Relaxed crystal structures

Eu2Ru2O7 (Fd-3m), relaxed in r2SCAN:
{"group": "Fd-3m", "origin": 2, "cell": {"a": 10.291}, "sites": [["Eu", "16c", 0, 0, 0], ["Ru", "16d", 0.5, 0.5, 0.5], ["O", "8a", 0.125, 0.125, 0.125], ["O", "48f", 0.4211, 0.125, 0.125]]}
